Relaxed structures from a DFT study of these cases:
- solid Mo(C8H12Ge)(CO)3 (C8H12Ge has SMILES [CH2-][Ge]([CH3])([CH3])[c]1cc[cH-]c1); molecular crystal, 4 formula units per primitive cell
- gaseous Mo(C8H12Ge)(CO)3 (C8H12Ge has SMILES [CH2-][Ge]([CH3])([CH3])[c]1cc[cH-]c1); 4 formula units per primitive cell

They can include metastable forms, forms that only their symmetry keeps from distorting, and reference structures, such as a clean host or a free molecule. Many lattices were held, and may come from another functional.

The crystal (Mo(C8H12Ge)(CO)3), relaxed in rev-vdW-DF2 with the lattice free:
{"group": "P-1", "cell": {"a": 6.709, "b": 13.202, "c": 14.523, "alpha": 82.17, "beta": 79.99, "gamma": 81.61}, "sites": [["C", "2i", 0.0006, 0.7755, 0.8025], ["C", "2i", 0.0556, 0.5903, 0.8807], ["C", "2i", 0.0564, 0.9195, 0.3868], ["C", "2i", 0.0707, 0.57, 0.7077], ["C", "2i", 0.1123, 0.2428, 0.3558], ["C", "2i", 0.1449, 0.8802, 0.0432], ["C", "2i", 0.1519, 0.9034, 0.1357], ["C", "2i", 0.1547, 0.7709, 0.046], ["C", "2i", 0.1635, 0.809, 0.197], ["C", "2i", 0.164, 0.7271, 0.1407], ["C", "2i", 0.1787, 0.6662, 0.3913], ["C", "2i", 0.2281, 0.2185, 0.6947], ["C", "2i", 0.3057, 0.1326, 0.9656], ["C", "2i", 0.3084, 0.2896, 0.8426], ["C", "2i", 0.3534, 0.0604, 0.8088], ["C", "2i", 0.3596, 0.3773, 0.4587], ["C", "2i", 0.3835, 0.443, 0.1221], ["C", "2i", 0.4128, 0.4314, 0.218], ["C", "2i", 0.4179, 0.3427, 0.0908], ["C", "2i", 0.4432, 0.858, 0.5815], ["C", "2i", 0.4632, 0.3243, 0.2478], ["C", "2i", 0.4657, 0.2695, 0.1682], ["Ge", "2i", 0.0445, 0.7939, 0.3315], ["Ge", "2i", 0.3801, 0.2665, 0.3795], ["H", "2i", 0.0169, 0.7304, 0.5923], ["H", "2i", 0.0188, 0.0864, 0.5394], ["H", "2i", 0.0223, 0.0141, 0.6529], ["H", "2i", 0.1078, 0.1614, 0.3484], ["H", "2i", 0.1134, 0.6507, 0.4659], ["H", "2i", 0.142, 0.9351, 0.9801], ["H", "2i", 0.1462, 0.9801, 0.1564], ["H", "2i", 0.1565, 0.6018, 0.3548], ["H", "2i", 0.1582, 0.7291, 0.9861], ["H", "2i", 0.1704, 0.6454, 0.1663], ["H", "2i", 0.2162, 0.9321, 0.3838], ["H", "2i", 0.2352, 0.4378, 0.443], ["H", "2i", 0.2634, 0.2982, 0.6798], ["H", "2i", 0.2914, 0.8385, 0.5773], ["H", "2i", 0.3268, 0.347, 0.5333], ["H", "2i", 0.3432, 0.6702, 0.3853], ["H", "2i", 0.3491, 0.515, 0.0784], ["H", "2i", 0.352, 0.1673, 0.6585], ["H", "2i", 0.4003, 0.4937, 0.2615], ["H", "2i", 0.4122, 0.3264, 0.0199], ["H", "2i", 0.4273, 0.9138, 0.6329], ["H", "2i", 0.4897, 0.1068, 0.488], ["H", "2i", 0.4969, 0.5883, 0.5535], ["H", "2i", 0.4981, 0.1864, 0.1673], ["Mo", "2i", 0.1316, 0.3456, 0.2085], ["Mo", "2i", 0.1507, 0.1722, 0.8591], ["O", "2i", 0.0691, 0.8501, 0.8105], ["O", "2i", 0.1629, 0.5531, 0.9349], ["O", "2i", 0.1823, 0.5175, 0.6574], ["O", "2i", 0.3925, 0.3629, 0.8328], ["O", "2i", 0.3951, 0.1094, 0.0291], ["O", "2i", 0.4718, 0.9953, 0.7766]]}

A free molecule (11 C, 1 Ge, 12 H, 1 Mo and 3 O atoms), relaxed in rev-vdW-DF2:
28
pbc="F F F"
H 2.134 -0.774 3.171
H 2.702 -0.093 1.625
H 2.621 -1.868 1.845
H -0.92 -2.131 3.297
H -0.404 -3.284 2.029
H -1.845 -2.255 1.777
H -1.337 -0.492 -3.432
H 1.245 0.323 -3.471
H -1.832 -1.575 -1.003
H 2.345 -0.269 -1.075
H 0.073 1.626 1.909
H -1.54 0.88 1.732
O -3.303 1.958 -0.156
O 1.55 3.302 0.158
O -0.912 3.464 -3.009
C -2.211 1.675 -0.458
C 0.801 2.512 -0.263
C -0.721 2.59 -2.26
C 2.13 -0.914 2.082
C -0.837 -2.29 2.213
C -0.63 -0.573 -2.609
C 0.736 -0.143 -2.63
C -0.881 -1.159 -1.333
C 1.319 -0.478 -1.372
C -0.508 0.876 1.361
C 0.326 -1.107 -0.555
Ge 0.293 -0.907 1.411
Mo -0.391 1.108 -0.984

A free molecule (11 C, 1 Ge, 12 H, 1 Mo and 3 O atoms), relaxed in rev-vdW-DF2:
28
pbc="F F F"
H -0.882 1.366 -3.533
H -0.625 2.306 -2.04
H -2.252 1.666 -2.424
H -2.715 -1.639 -2.251
H -1.37 -2.661 -1.663
H -1.292 -1.94 -3.293
H -0.557 -0.962 3.549
H -0.542 1.727 3.23
H -1.098 -2.082 1.146
H -1.091 2.266 0.64
H 1.792 0.288 -1.733
H 1.508 -1.433 -1.343
O 2.685 2.444 -0.142
O 3.136 0.632 3.413
O 2.773 -2.503 0.927
C 2.101 1.555 0.34
C 2.351 0.433 2.573
C 2.155 -1.515 0.999
C -1.174 1.46 -2.477
C -1.624 -1.773 -2.259
C -0.724 -0.429 2.615
C -0.719 0.993 2.446
C -1.028 -1.014 1.349
C -1.03 1.273 1.083
C 1.165 -0.406 -1.162
C -1.221 0.037 0.388
Ge -0.746 -0.189 -1.516
Mo 1.024 0.101 1.137

A free molecule (11 C, 1 Ge, 12 H, 1 Mo and 3 O atoms), relaxed in rev-vdW-DF2:
28
pbc="F F F"
H 3.248 -1.378 1.743
H 1.597 -2.018 1.949
H 2.177 -0.689 2.998
H 3.623 1.644 0.339
H 2.592 2.328 1.632
H 2.151 2.557 -0.087
H -3.245 1.791 -0.197
H -3.502 -0.596 1.053
H -0.646 2.527 -0.062
H -1.066 -1.329 1.966
H 1.516 -1.608 -1.166
H 1.614 0.022 -1.889
O -0.326 1.015 -3.637
O -0.632 -3.434 -1.251
O -3.575 -1.169 -2.794
C -0.64 0.476 -2.651
C -0.831 -2.286 -1.172
C -2.685 -0.867 -2.103
C 2.211 -1.106 1.982
C 2.587 1.856 0.639
C -2.44 1.221 0.261
C -2.576 -0.041 0.924
C -1.071 1.614 0.353
C -1.292 -0.413 1.422
C 1.178 -0.569 -1.076
C -0.348 0.606 1.073
Ge 1.546 0.199 0.685
Mo -1.167 -0.352 -0.934
